Relaxed point defects in Pb2SbI (R-3m)

Each is one defect in a periodic cell, named by the atoms that it adds and removes. Nearby atoms may have rearranged, and its site needn't be the most stable one. Unless it was free, the lattice is the bulk crystal's, which may come from another functional.

One Pb vacancy (I12Pb23Sb12), relaxed in r2SCAN+rVV10:
47
Lattice="-11.5035 1.3283 7.7628 2.3007 1.3283 -15.5255 -4.6014 -10.6265 7.7628" pbc="T T T"
I 0.007 0.001 -11.637
Pb 0.001 -2.626 -9.394
Pb -2.272 1.306 -9.392
Sb -4.602 -5.316 -7.742
Sb -6.901 -1.335 -7.743
Sb -2.297 -1.331 -7.728
Pb -7.027 -4.062 -6.196
Pb 0.058 0.027 -6.193
Pb -4.584 -7.971 -6.078
Pb -2.313 -4.015 -6.075
Pb -9.19 0.009 -6.079
Pb -4.63 -0.003 -6.076
I -6.91 -6.639 -3.866
I -2.302 -6.645 -3.872
I -9.201 -2.673 -3.868
I -4.57 -2.644 -3.855
I -6.899 1.32 -3.876
Pb -9.206 -5.32 -1.599
Pb -4.585 -5.338 -1.641
Pb -6.909 -1.31 -1.641
Pb -2.304 -1.333 -1.632
Sb -4.568 -7.985 -0.056
Sb -9.193 0.035 -0.062
Sb -13.79 -7.965 0.03
Sb -9.202 -7.981 0.024
Sb -11.508 -3.983 0.024
Sb -6.889 -3.981 0.015
Sb -2.29 -3.987 0.01
Sb -4.596 0.006 0.011
Pb -6.797 -6.682 1.56
Pb -9.18 -2.546 1.555
Pb -11.471 -6.625 1.687
Pb -4.553 -2.632 1.674
I -6.881 -9.301 3.901
I -9.212 -5.32 3.939
I -4.598 -5.325 3.898
I -11.493 -1.314 3.901
I -6.909 -1.326 3.898
Pb -9.243 -7.958 6.097
Pb -11.511 -4.031 6.097
Pb -6.899 -3.989 6.138
Pb -4.616 -7.968 6.151
Pb -9.206 -0.022 6.15
Sb -11.554 -6.676 7.687
Pb -11.538 -9.275 9.337
Pb -13.797 -5.36 9.336
I -13.802 -7.972 11.662

Tl in place of one Pb atom (I23Pb45Sb23Tl, charge -1), relaxed in r2SCAN+rVV10:
92
Lattice="0 2.6566 15.5255 13.8042 -2.6566 7.7628 11.5035 11.9548 0" pbc="T T T"
Pb 2.279 1.336 1.645
Pb 11.489 9.312 1.647
I 13.849 10.608 3.822
I 6.871 -1.307 3.893
I 4.593 2.658 3.87
I 9.201 2.666 3.869
I 6.899 6.642 3.869
I 11.498 6.641 3.87
Tl 11.509 11.951 5.973
Pb 4.596 0.006 6.124
Pb 9.213 -0.008 6.101
Pb 6.917 3.98 6.115
Pb 11.517 3.983 6.121
Pb 16.109 3.982 6.102
Pb 9.237 7.976 6.127
Pb 13.797 7.99 6.115
Pb 18.415 7.971 6.1
Sb 11.504 1.323 7.75
Sb 16.106 1.33 7.75
Sb 4.599 5.322 7.747
Sb 13.807 5.322 7.742
Sb 18.395 5.312 7.741
Sb 2.337 1.348 7.795
Sb 6.913 1.325 7.752
Sb 9.193 5.306 7.753
Sb 11.503 9.252 7.795
Sb 16.107 9.297 7.754
Sb 20.705 9.3 7.753
Pb 11.492 -1.324 9.408
Pb 4.575 2.657 9.409
Pb 9.19 2.665 9.404
Pb 13.785 2.671 9.4
Pb 18.386 2.672 9.399
Pb 6.882 6.643 9.401
Pb 20.689 6.649 9.394
Pb 11.486 6.661 9.412
Pb 16.083 6.65 9.398
Pb 9.207 10.647 9.375
Pb 13.772 10.644 9.373
Pb 18.386 10.639 9.399
I 9.208 -0.009 11.635
I 13.799 0.057 11.589
I 2.311 4 11.648
I 16.106 3.984 11.64
I 22.949 7.929 11.58
I 9.198 7.968 11.646
I 13.812 7.962 11.645
I 18.404 7.97 11.628
I 11.509 11.954 11.64
I 11.506 3.949 11.665
I 6.948 4.001 11.665
I 16.12 11.952 11.651
Pb 6.919 1.32 13.874
Pb 11.521 1.294 13.879
Pb 16.118 1.289 13.882
Pb 4.622 5.307 13.865
Pb 9.227 5.307 13.87
Pb 13.821 5.299 13.864
Pb 18.428 5.306 13.868
Pb 6.917 9.292 13.869
Pb 11.52 9.285 13.862
Pb 16.13 9.291 13.869
Pb 20.745 9.298 13.882
Pb 13.823 13.278 13.866
Sb 0.001 2.657 15.513
Sb 4.598 2.662 15.514
Sb 9.201 2.664 15.515
Sb 13.805 2.655 15.513
Sb 6.902 6.644 15.521
Sb 11.51 6.644 15.524
Sb 16.106 6.641 15.517
Sb 20.708 6.64 15.522
Sb 9.207 10.628 15.51
Sb 13.801 10.627 15.51
Sb 18.407 10.624 15.505
Sb 22.972 10.645 15.554
Pb 13.791 -0.015 17.138
Pb 6.89 3.987 17.163
Pb 11.487 3.982 17.155
Pb 16.09 3.985 17.156
Pb 9.186 7.983 17.16
Pb 13.793 7.982 17.162
Pb 18.395 7.987 17.157
Pb 16.092 11.961 17.157
Pb 20.708 11.957 17.168
I 11.507 1.337 19.409
I 13.795 5.309 19.394
I 18.406 5.318 19.395
I 16.101 9.299 19.389
I 20.701 9.299 19.41
Pb 13.821 2.651 21.631
Pb 23.019 10.623 21.629

One I vacancy (I11Pb24Sb12), relaxed in r2SCAN+rVV10:
47
Lattice="-11.5035 1.3283 7.7628 2.3007 1.3283 -15.5255 -4.6014 -10.6265 7.7628" pbc="T T T"
Sb 2.287 1.321 -15.489
I -0.017 -0.01 -11.666
Pb 0.005 -2.664 -9.411
Pb -2.305 1.336 -9.411
Sb -2.215 -1.279 -7.696
Pb -6.86 -3.961 -6.235
Pb -4.611 -7.947 -6.106
Pb -2.3 -3.977 -6.128
Pb -9.188 -0.02 -6.106
Pb -4.594 -0.003 -6.128
Pb 0.099 0.057 -6.062
I -6.894 -6.603 -3.903
I -2.303 -6.637 -3.881
I -9.166 -2.669 -3.903
I -4.601 -2.657 -3.881
I -6.899 1.324 -3.881
Pb -9.302 -5.37 -1.701
Pb -4.608 -5.31 -1.635
Pb -6.903 -1.336 -1.635
Pb -2.343 -1.353 -1.528
Sb -6.988 -4.034 -0.067
Sb -9.201 -7.973 0.01
Sb -4.603 -7.966 -0.01
Sb -11.506 -3.981 0.01
Sb -9.201 -0.003 -0.01
Sb -2.307 -4.068 0.092
Sb -4.676 0.036 0.092
Pb -6.898 -6.65 1.648
Pb -4.653 -2.687 1.608
Pb -9.208 -2.649 1.648
Pb -11.492 -6.635 1.653
I -6.91 -9.337 3.903
I -9.186 -5.303 3.903
I -4.6 -5.315 3.881
I -11.541 -1.316 3.903
I -6.903 -1.327 3.881
Pb -13.815 -7.976 6.11
Pb -9.193 -7.993 6.106
Pb -4.506 -8.043 6.068
Pb -11.519 -3.965 6.106
Pb -9.218 0.12 6.068
Pb -6.85 -3.955 6.154
Sb -6.827 -6.678 7.67
Sb -11.49 -6.634 7.726
Sb -9.197 -2.573 7.67
Pb -11.599 -9.225 9.458
Pb -13.789 -5.433 9.458

One interstitial H atom (HI12Pb24Sb12, charge +1), relaxed in r2SCAN+rVV10:
49
Lattice="-9.2028 2.6566 -7.7628 -2.3007 -9.2981 -7.7628 -11.5035 1.3283 7.7628" pbc="T T T"
Sb -11.46 -6.624 -15.455
I -11.491 -4.005 -11.686
Pb -6.895 -6.657 -9.474
Pb -11.463 -6.618 -9.461
Pb -9.215 -2.646 -9.473
Pb -13.834 -2.72 -9.425
Sb -18.327 -5.315 -7.776
Sb -13.774 -5.342 -7.76
Sb -9.178 -5.303 -7.794
Sb -11.52 -1.37 -7.763
Pb -9.249 -7.928 -6.083
Pb -4.687 -7.936 -6.132
Pb -16.032 -3.979 -6.095
Pb -11.489 -4.045 -6.087
Pb -6.911 -3.992 -6.1
Pb -20.506 -3.875 -6.139
Pb -9.207 -0.098 -6.132
Pb -13.799 0.004 -6.101
I -6.9 -6.666 -3.882
I -16.075 -6.64 -3.862
I -13.781 -2.659 -3.876
I -9.217 -2.651 -3.886
I -4.625 -2.675 -3.887
I -18.383 -2.645 -3.899
I -16.097 1.346 -3.875
I -11.487 1.338 -3.921
I -6.914 1.35 -3.922
I -11.513 -6.652 -3.85
Pb -9.199 -5.312 -1.676
Pb -2.549 -1.47 -1.706
Pb -16.086 -1.324 -1.654
Pb -6.975 -1.329 -1.662
Pb -11.503 -1.242 -1.651
Pb -13.726 2.611 -1.654
Pb -13.774 -5.167 -1.63
Pb -18.254 2.599 -1.629
Sb -16.111 -3.968 -0.006
Sb -6.897 -3.984 -0.008
Sb -11.465 -3.925 -0.011
Sb -18.388 -0.025 -0.011
Sb -13.815 -0.008 0.035
Sb -9.213 0.04 0.001
Sb -4.648 0.009 -0.003
Pb -13.785 -2.68 1.705
Pb -9.163 -2.597 1.664
Pb -11.533 1.31 1.719
Pb -16.121 1.353 1.704
I -11.482 -1.312 3.896
H -11.771 1.154 6.122

One interstitial H atom (HI12Pb24Sb12, atomic moments summing to 0.5 μB), relaxed in r2SCAN+rVV10:
49
Lattice="-9.2028 2.6566 -7.7628 -2.3007 -9.2981 -7.7628 -11.5035 1.3283 7.7628" pbc="T T T"
I -11.475 -3.959 -11.643
Pb -11.482 -6.64 -9.489
Pb -9.188 -2.622 -9.451
Pb -6.858 -6.658 -9.45
Pb -13.777 -2.672 -9.397
Sb -18.348 -5.309 -7.767
Sb -13.771 -5.318 -7.773
Sb -9.225 -5.33 -7.848
Sb -16.078 -1.315 -7.762
Sb -11.46 -1.296 -7.741
Sb -22.87 -5.229 -7.626
Pb -6.919 -4.004 -6.221
Pb -9.184 -7.946 -6.125
Pb -4.571 -7.928 -6.073
Pb -16.039 -3.978 -6.107
Pb -11.465 -3.991 -6.125
Pb -20.52 -3.888 -6.084
Pb -13.784 0.008 -6.087
Pb -9.151 0.013 -6.074
I -4.841 -2.795 -4.078
I -16.057 -6.637 -3.879
I -11.461 -6.629 -3.89
I -6.897 -6.624 -3.885
I -13.759 -2.659 -3.878
I -9.174 -2.672 -3.892
I -11.494 1.332 -3.911
I -6.847 1.332 -3.874
I -16.09 1.365 -3.881
I -18.306 -2.607 -3.821
Pb -2.687 -1.552 -1.897
Pb -9.163 -5.297 -1.676
Pb -16.068 -1.305 -1.656
Pb -11.462 -1.31 -1.676
Pb -13.764 2.671 -1.682
Pb -13.735 -5.306 -1.645
Pb -6.908 -1.307 -1.635
Pb -18.384 2.702 -1.633
H -1.046 -0.537 -1.223
Sb -16.058 -3.978 -0.027
Sb -11.461 -3.947 0.001
Sb -18.381 0.028 -0.017
Sb -13.762 0.017 -0.007
Sb -9.188 0.023 0.004
Sb -4.557 0.01 0.017
Pb -13.775 -2.641 1.658
Pb -9.157 -2.609 1.666
Pb -16.065 1.339 1.66
Pb -11.501 1.331 1.692
I -11.476 -1.287 3.895

One interstitial H atom (HI23Pb46Sb23, charge -1), relaxed in r2SCAN+rVV10:
93
Lattice="0 2.6566 15.5255 13.8042 -2.6566 7.7628 11.5035 11.9548 0" pbc="T T T"
Sb 0.016 0.017 0.013
Pb 2.301 1.348 1.647
Pb 11.412 9.367 1.715
I 6.965 -1.283 3.907
I 4.594 2.696 3.862
I 9.192 2.654 3.9
I 6.837 6.683 3.911
I 11.495 6.654 3.898
I 13.811 10.676 3.906
Pb 4.64 0.048 6.101
Pb 9.253 0.01 6.132
Pb 6.899 3.966 6.104
Pb 11.52 3.983 6.103
Pb 16.146 3.969 6.092
Pb 9.214 7.987 6.112
Pb 13.838 7.98 6.094
Pb 18.463 7.977 6.09
Pb 11.512 11.983 6.1
Sb 2.304 1.391 7.71
Sb 9.172 5.311 7.711
Sb 13.824 5.315 7.712
Sb 18.461 5.304 7.69
Sb 11.517 9.321 7.717
Sb 16.139 9.328 7.7
Sb 20.744 9.298 7.747
Sb 6.932 1.337 7.782
Sb 16.1 1.342 7.765
Sb 11.524 1.358 7.786
Sb 4.619 5.316 7.789
Pb 11.479 6.641 9.331
Pb 16.145 6.663 9.324
Pb 13.815 10.685 9.343
Pb 11.498 -1.3 9.405
Pb 4.597 2.644 9.419
Pb 9.203 2.705 9.426
Pb 13.808 2.715 9.429
Pb 18.367 2.703 9.403
Pb 20.743 6.63 9.359
Pb 6.912 6.666 9.423
Pb 9.25 10.648 9.413
Pb 18.413 10.613 9.395
I 13.787 7.971 11.213
I 9.197 0.015 11.642
I 13.813 0.044 11.636
I 6.904 3.982 11.65
I 2.306 3.928 11.686
I 11.536 4.052 11.662
I 16.079 4.084 11.654
I 9.294 7.965 11.653
I 18.361 7.971 11.661
I 22.949 8.02 11.676
I 11.562 11.917 11.663
I 16.098 11.902 11.657
Pb 6.899 1.279 13.885
Pb 11.535 1.343 13.879
Pb 16.115 1.399 13.874
Pb 4.618 5.32 13.894
Pb 9.218 5.306 13.903
Pb 18.413 5.336 13.935
Pb 6.99 9.279 13.858
Pb 20.671 9.311 13.899
Pb 13.838 13.244 13.915
Pb 13.823 5.713 13.999
Pb 11.82 9.121 13.986
Pb 15.746 9.06 13.963
H 13.843 7.981 14.141
Sb 9.188 2.643 15.514
Sb 4.615 2.671 15.533
Sb 13.795 2.747 15.473
Sb 6.893 6.657 15.54
Sb 20.733 6.661 15.548
Sb 9.281 10.594 15.502
Sb 18.307 10.591 15.49
Sb 22.999 10.635 15.522
Sb 11.395 6.586 15.727
Sb 13.802 10.741 15.749
Sb 16.22 6.585 15.776
Pb 13.785 0.084 17.112
Pb 20.61 11.912 17.104
Pb 11.476 3.877 17.227
Pb 16.085 3.876 17.239
Pb 6.901 4.011 17.167
Pb 9.107 8.038 17.24
Pb 13.782 7.974 17.233
Pb 18.49 8.043 17.25
Pb 16.163 12.023 17.244
I 11.513 1.278 19.44
I 13.804 5.302 19.424
I 18.444 5.298 19.419
I 16.128 9.302 19.423
I 20.796 9.31 19.432
Pb 13.812 2.656 21.649
Pb 23.083 10.586 21.644

One interstitial Cu atom (CuI12Pb24Sb12, charge -1), loosely relaxed in r2SCAN+rVV10:
49
Lattice="-9.2028 2.6566 -7.7628 -2.3007 -9.2981 -7.7628 -11.5035 1.3283 7.7628" pbc="T T T"
I -11.638 -3.774 -11.74
Pb -11.556 -6.466 -9.544
Pb -6.986 -6.657 -9.366
Pb -9.245 -2.673 -9.322
Pb -13.896 -2.724 -9.177
Sb -13.826 -5.429 -7.666
Sb -9.295 -5.346 -7.729
Sb -16.217 -1.308 -7.678
Sb -11.542 -1.335 -7.693
Sb -6.935 -1.344 -7.708
Sb -9.222 2.654 -7.702
Sb -18.409 -5.292 -7.628
Pb -4.667 -7.971 -6.155
Pb -9.268 -7.99 -6.092
Pb -16.097 -3.991 -6.058
Pb -6.916 -4.032 -6.15
Pb -13.881 0.001 -6.05
Pb -11.556 -4.021 -6.026
Pb -20.743 -3.901 -6.035
Pb -9.236 -0.019 -6.034
Cu -3.66 -4.671 -5.581
I -6.84 -6.603 -3.979
I -16.1 -6.745 -3.917
I -11.571 -6.739 -3.901
I -4.525 -2.803 -3.943
I -9.22 -2.718 -3.906
I -18.505 -2.569 -3.922
I -16.227 1.342 -3.918
I -6.921 1.341 -3.928
I -11.582 1.368 -3.917
I -13.825 -2.647 -3.845
Pb -13.867 -5.423 -1.719
Pb -9.091 -5.412 -1.714
Pb -6.851 -1.45 -1.739
Pb -16.243 -1.321 -1.713
Pb -11.533 -1.308 -1.651
Pb -13.838 2.813 -1.68
Pb -2.328 -1.328 -1.555
Pb -18.368 2.676 -1.528
Sb -11.454 -4.158 -0.264
Sb -9.093 0.109 -0.302
Sb -13.97 0.146 -0.236
Sb -16.107 -3.981 -0.079
Sb -4.697 -0.026 0.011
Pb -9.527 -2.397 1.511
Pb -12.881 -2.117 1.495
Pb -11.453 0.868 1.555
Pb -16.1 1.291 1.728
I -11.478 -1.308 4.407

One interstitial Cu atom (CuI23Pb46Sb23, charge +1), relaxed in r2SCAN+rVV10:
93
Lattice="0 2.6566 15.5255 13.8042 -2.6566 7.7628 11.5035 11.9548 0" pbc="T T T"
Pb 11.512 9.297 1.621
Pb 2.286 1.319 1.666
I 6.869 -1.283 3.905
I 4.593 2.674 3.88
I 9.192 2.681 3.876
I 6.903 6.685 3.9
I 11.48 6.666 3.887
I 13.79 10.621 3.885
Pb 4.586 0.017 6.118
Pb 9.216 0.024 6.13
Pb 16.115 3.947 6.136
Pb 6.906 4.001 6.106
Pb 11.499 3.992 6.104
Pb 13.853 7.929 6.095
Pb 9.227 8.012 6.124
Pb 18.428 7.977 6.115
Pb 11.506 11.945 6.144
Sb 18.406 5.319 7.742
Sb 11.57 9.273 7.736
Sb 16.118 9.302 7.74
Sb 20.716 9.308 7.744
Sb 2.274 1.346 7.783
Sb 16.12 1.324 7.804
Sb 6.88 1.352 7.755
Sb 11.503 1.354 7.768
Sb 4.601 5.335 7.774
Sb 13.793 5.295 7.758
Sb 9.184 5.361 7.754
Pb 11.498 -1.304 9.385
Pb 4.577 2.679 9.423
Pb 9.169 2.7 9.384
Pb 13.792 2.658 9.433
Pb 18.395 2.693 9.429
Pb 11.503 6.629 9.411
Pb 16.076 6.645 9.383
Pb 20.7 6.648 9.378
Pb 6.877 6.674 9.423
Pb 13.835 10.638 9.41
Pb 18.394 10.648 9.382
Pb 9.375 10.536 9.504
I 9.203 0.056 11.613
I 2.28 3.98 11.646
I 6.895 3.984 11.65
I 11.474 3.966 11.647
I 18.375 7.945 11.603
I 9.224 7.963 11.649
I 23.066 7.96 11.594
I 13.792 -0.01 11.663
I 16.12 4.006 11.667
I 13.843 7.977 11.654
I 16.134 11.948 11.65
I 11.557 11.97 11.654
Pb 20.718 9.292 13.598
Pb 13.754 5.266 13.842
Pb 6.942 1.317 13.902
Pb 11.486 1.307 13.897
Pb 16.117 1.333 13.88
Pb 4.61 5.281 13.9
Pb 18.408 5.332 13.906
Pb 9.198 5.363 13.856
Pb 6.919 9.296 13.873
Pb 11.556 9.293 13.878
Pb 16.158 9.269 13.898
Pb 13.849 13.279 13.885
Sb 13.782 2.637 15.532
Sb 0.01 2.66 15.514
Sb 9.2 2.73 15.491
Sb 16.025 6.603 15.49
Sb 6.887 6.665 15.518
Sb 11.49 6.651 15.522
Sb 9.217 10.628 15.498
Sb 13.847 10.619 15.522
Sb 4.621 2.634 15.557
Sb 20.711 6.743 15.564
Sb 18.495 10.587 15.57
Sb 22.921 10.584 15.562
Cu 20.704 9.304 16.456
Pb 13.758 0.001 17.188
Pb 6.879 4.035 17.183
Pb 11.495 4.026 17.18
Pb 16.059 3.964 17.177
Pb 18.204 7.854 17.25
Pb 9.175 7.994 17.171
Pb 13.748 7.979 17.179
Pb 16.109 11.943 17.202
Pb 20.691 12.185 17.272
I 20.71 9.3 19.303
I 11.524 1.367 19.43
I 13.793 5.322 19.408
I 18.392 5.283 19.427
I 16.09 9.287 19.422
Pb 23.044 10.631 21.641
Pb 13.836 2.677 21.662

One interstitial N atom (I12NPb24Sb12, charge -3), relaxed in r2SCAN+rVV10:
49
Lattice="-9.2028 2.6566 -7.7628 -2.3007 -9.2981 -7.7628 -11.5035 1.3283 7.7628" pbc="T T T"
I -11.602 -4.006 -11.69
Pb -6.959 -6.772 -9.498
Pb -9.364 -2.647 -9.505
Pb -11.448 -6.614 -9.416
Pb -13.85 -2.676 -9.357
Sb -7.212 -1.188 -7.951
Sb -4.628 -5.645 -7.92
Sb -18.392 -5.316 -7.799
Sb -9.166 -5.291 -7.848
Sb -22.935 -5.292 -7.73
Sb -13.772 -5.309 -7.725
Sb -16.12 -1.333 -7.687
Sb -11.575 -1.31 -7.733
Pb -6.534 -3.751 -6.184
Pb -4.599 -8.054 -6.094
Pb -9.134 -7.887 -6.137
Pb -16.137 -4.061 -6.098
Pb -11.403 -3.969 -6.133
Pb -20.616 -3.944 -6.109
Pb -9.269 0.022 -6.08
Pb -13.901 -0.057 -5.993
I -6.844 -6.572 -3.951
I -16.088 -6.718 -3.901
I -11.375 -6.57 -3.943
I -18.409 -2.66 -3.867
I -13.78 -2.7 -3.889
I -9.11 -2.663 -3.947
I -6.963 1.255 -3.917
I -16.12 1.367 -3.902
I -11.548 1.295 -3.847
I -4.577 -2.649 -3.478
Pb -13.758 -5.359 -1.707
Pb -11.39 -1.346 -1.704
Pb -18.413 2.727 -1.733
Pb -13.76 2.742 -1.7
Pb -9.219 -5.327 -1.605
Pb -6.93 -1.355 -1.595
Pb -2.226 -1.296 -1.582
Pb -16.119 -1.337 -1.259
Sb -13.531 0.138 -0.123
Sb -11.49 -3.984 -0.039
Sb -4.616 -0.076 0.025
Sb -9.174 0.025 0.043
N -16.115 -1.32 1.037
Pb -14.21 -2.436 1.599
Pb -16.137 0.883 1.591
Pb -9.286 -2.652 1.672
Pb -11.441 1.362 1.68
I -11.562 -1.291 3.852

One interstitial N atom (I23NPb46Sb23, charge -1), loosely relaxed in r2SCAN+rVV10:
93
Lattice="0 2.6566 15.5255 13.8042 -2.6566 7.7628 11.5035 11.9548 0" pbc="T T T"
Pb 11.511 9.307 1.607
Pb 2.284 1.348 1.66
I 11.674 6.549 3.7
I 9.189 2.665 3.843
I 6.912 6.596 3.751
I 4.608 2.667 3.862
I 13.795 10.594 3.858
Pb 9.387 7.888 5.889
Pb 4.583 0.005 6.091
Pb 9.174 -0.008 6.06
Pb 11.436 4.04 6.127
Pb 16.079 3.994 6.106
Pb 6.915 4.058 6.126
Pb 18.348 7.972 6.133
Pb 11.489 11.928 6.131
Pb 13.74 7.999 6.173
Sb 2.275 1.335 7.741
Sb 11.436 1.344 7.678
Sb 16.074 1.314 7.728
Sb 6.872 1.373 7.701
Sb 13.775 5.31 7.741
Sb 20.677 9.317 7.744
Sb 18.377 5.315 7.762
Sb 4.635 5.409 7.781
Sb 9.146 5.453 7.763
Sb 11.369 9.308 7.807
Sb 16.052 9.325 7.776
Pb 9.149 2.749 9.349
Pb 11.472 -1.282 9.365
Pb 13.723 2.629 9.362
Pb 18.355 2.645 9.379
Pb 4.581 2.71 9.363
Pb 11.502 6.633 9.402
Pb 16.053 6.653 9.399
Pb 20.683 6.661 9.374
Pb 13.711 10.645 9.397
Pb 18.364 10.686 9.377
Pb 6.903 7.019 9.537
Pb 8.895 10.479 9.573
I 9.177 0.2 11.491
I 15.928 3.889 11.493
I 18.38 8.013 11.521
I 23.041 7.999 11.525
I 13.786 -0.01 11.62
I 2.273 3.988 11.603
I 6.882 4.039 11.601
I 11.477 3.978 11.621
I 13.8 7.979 11.63
I 16.086 11.988 11.604
I 9.266 7.932 11.749
I 11.468 11.966 11.656
Pb 18.265 5.183 13.634
Pb 20.727 9.512 13.661
Pb 13.817 13.288 13.837
Pb 11.519 1.246 13.899
Pb 6.914 1.294 13.9
Pb 16.168 1.358 13.905
Pb 4.609 5.26 13.881
Pb 9.213 5.25 13.866
Pb 13.876 5.339 13.902
Pb 6.891 9.284 13.911
Pb 11.543 9.303 13.878
Pb 16.177 9.271 13.869
Sb 20.7 6.654 14.658
Sb 4.588 2.631 15.537
Sb 9.214 2.638 15.528
Sb 13.789 2.651 15.493
Sb 6.894 6.624 15.514
Sb 11.51 6.625 15.48
Sb 16.251 6.624 15.497
Sb 9.204 10.625 15.499
Sb 13.844 10.623 15.477
Sb 18.454 10.575 15.519
Sb 22.954 10.529 15.553
N 20.744 6.657 16.772
Pb 13.75 -0.005 17.134
Pb 16.065 3.992 17.126
Pb 13.858 7.946 17.074
Pb 9.205 7.97 17.144
Pb 16.114 11.901 17.149
Pb 6.884 3.974 17.163
Pb 11.499 4.004 17.167
Pb 18.731 7.812 17.227
Pb 20.687 11.966 17.157
I 11.49 1.322 19.382
I 13.806 5.317 19.369
I 16.137 9.277 19.4
I 18.364 13.266 19.385
I 18.318 5.298 19.473
I 20.675 9.382 19.516
Pb 13.791 2.666 21.606
Pb 23.035 10.646 21.665
Sb 13.821 0.02 23.277

One interstitial Ni atom (I12NiPb24Sb12, charge +4), loosely relaxed in r2SCAN+rVV10:
49
Lattice="-9.2028 2.6566 -7.7628 -2.3007 -9.2981 -7.7628 -11.5035 1.3283 7.7628" pbc="T T T"
I -11.451 -4.033 -11.606
Pb -11.636 -6.723 -9.471
Pb -6.895 -6.548 -9.367
Pb -13.764 -2.703 -9.406
Pb -9.173 -2.679 -9.39
Sb -18.419 -5.271 -7.821
Sb -9.225 -5.316 -7.808
Sb -11.453 -1.34 -7.765
Sb -13.821 -5.364 -7.75
Pb -16.104 -3.963 -6.158
Pb -13.754 0.028 -6.158
Pb -9.24 -7.969 -6.132
Pb -4.559 -7.918 -6.104
Pb -20.741 -4.036 -6.142
Pb -11.538 -4.01 -6.122
Pb -9.143 0.003 -6.106
Pb -7.034 -4.147 -5.948
I -18.503 -2.717 -3.994
I -4.563 -2.645 -4.025
I -11.555 -6.659 -3.888
I -13.772 -2.663 -3.937
I -9.22 -2.573 -3.86
I -11.479 1.341 -3.917
I -16.09 1.378 -3.934
I -6.827 -6.776 -3.844
I -16.029 -6.57 -3.827
I -6.862 1.35 -3.84
Pb -16.281 -1.361 -1.958
Pb -9.171 -5.258 -1.704
Pb -13.8 -5.234 -1.626
Pb -11.645 -1.414 -1.637
Pb -6.903 -1.271 -1.637
Pb -2.35 -1.345 -1.635
Pb -18.423 2.646 -1.629
Pb -13.946 2.556 -1.634
Sb -6.845 -3.977 -0.054
Sb -11.412 -4.03 -0.01
Sb -9.24 -0.013 0.01
Sb -0.033 -0.005 -0.034
Sb -4.577 0.064 0.015
Sb -16.036 -3.785 0.085
Sb -13.994 -0.166 0.054
Sb -18.302 -0.027 0.051
Ni -16.246 -1.306 0.894
Pb -9.128 -2.661 1.616
Pb -11.494 1.319 1.731
Pb -15.969 1.533 1.813
Pb -13.556 -2.724 1.856
I -11.403 -1.32 3.923

One interstitial Ni atom (I23NiPb46Sb23), loosely relaxed in r2SCAN+rVV10:
93
Lattice="0 2.6566 15.5255 13.8042 -2.6566 7.7628 11.5035 11.9548 0" pbc="T T T"
Pb 2.284 1.315 1.65
Pb 11.51 9.296 1.622
I 6.865 -1.282 3.91
I 4.589 2.67 3.871
I 9.191 2.676 3.871
I 6.899 6.673 3.892
I 11.473 6.662 3.882
I 13.795 10.628 3.876
Pb 4.591 0.014 6.116
Pb 9.217 0.016 6.118
Pb 6.909 3.998 6.11
Pb 11.497 3.997 6.108
Pb 16.109 3.958 6.128
Pb 13.828 7.945 6.091
Pb 9.208 8.021 6.133
Pb 18.423 7.972 6.103
Pb 11.485 11.944 6.145
Sb 18.407 5.318 7.738
Sb 11.55 9.277 7.734
Sb 16.119 9.298 7.732
Sb 20.713 9.303 7.739
Sb 2.275 1.345 7.774
Sb 6.888 1.346 7.755
Sb 11.5 1.348 7.763
Sb 16.115 1.326 7.79
Sb 4.604 5.334 7.77
Sb 13.785 5.3 7.753
Sb 9.18 5.358 7.753
Pb 11.49 -1.31 9.388
Pb 4.574 2.678 9.415
Pb 9.171 2.699 9.394
Pb 13.787 2.663 9.424
Pb 18.393 2.685 9.414
Pb 11.488 6.647 9.411
Pb 16.077 6.646 9.379
Pb 20.696 6.649 9.387
Pb 6.877 6.693 9.428
Pb 13.813 10.635 9.393
Pb 18.392 10.641 9.385
Pb 9.272 10.592 9.484
I 13.792 -0.008 11.649
I 9.202 0.084 11.593
I 2.286 3.984 11.644
I 6.896 3.979 11.648
I 11.479 3.966 11.638
I 18.339 7.925 11.579
I 23.078 7.947 11.581
I 13.841 7.979 11.648
I 16.127 11.943 11.638
I 16.115 4.002 11.659
I 9.219 7.955 11.657
I 11.562 11.976 11.662
Pb 20.708 9.292 13.661
Pb 6.948 1.291 13.905
Pb 11.481 1.297 13.901
Pb 16.118 1.334 13.881
Pb 4.615 5.282 13.889
Pb 9.208 5.332 13.852
Pb 13.782 5.279 13.857
Pb 18.414 5.349 13.909
Pb 6.922 9.288 13.866
Pb 11.551 9.287 13.872
Pb 16.168 9.273 13.902
Pb 13.841 13.27 13.874
Sb 4.616 2.632 15.543
Sb 13.787 2.638 15.53
Sb 9.196 2.712 15.492
Sb 11.492 6.649 15.525
Sb 16.043 6.615 15.5
Sb 6.891 6.662 15.511
Sb 9.213 10.629 15.5
Sb 13.841 10.62 15.516
Sb 22.937 10.592 15.546
Sb 20.704 6.73 15.564
Sb 18.487 10.582 15.569
Ni 20.75 9.298 16.332
Pb 13.741 -0.01 17.183
Pb 6.88 4.014 17.166
Pb 11.485 4.004 17.167
Pb 16.062 3.975 17.169
Pb 18.302 7.908 17.236
Pb 9.177 7.99 17.164
Pb 13.762 7.979 17.173
Pb 16.123 11.936 17.192
Pb 20.697 12.058 17.242
I 20.709 9.295 19.266
I 11.536 1.362 19.439
I 13.792 5.321 19.405
I 18.393 5.274 19.441
I 16.094 9.294 19.426
Pb 23.039 10.622 21.629
Pb 13.828 2.67 21.651
Sb 13.804 -0.001 23.266
